Relaxed surfaces of GaSe (P-3m1)

Miller indices refer to the conventional cell with roughly a = 3.8 Å, c = 8.0 Å. A slab's termination, or an adsorbate's site, needn't be the most stable one. Unless it was free, the lattice is the bulk crystal's, which may come from another functional.

A (0001) slab (4 Ga and 4 Se atoms), relaxed in r2SCAN+rVV10:
8
Lattice="3.7692 0 0 -1.8846 3.2642 0 0 0 26.6592" pbc="T T F"
Se 1.885 1.088 6.97
Ga 0 0 8.119
Ga 0 0 10.544
Se 0 2.176 11.693
Se 1.885 1.088 14.966
Ga 0 0 16.115
Ga 0 0 18.54
Se 0 2.176 19.689
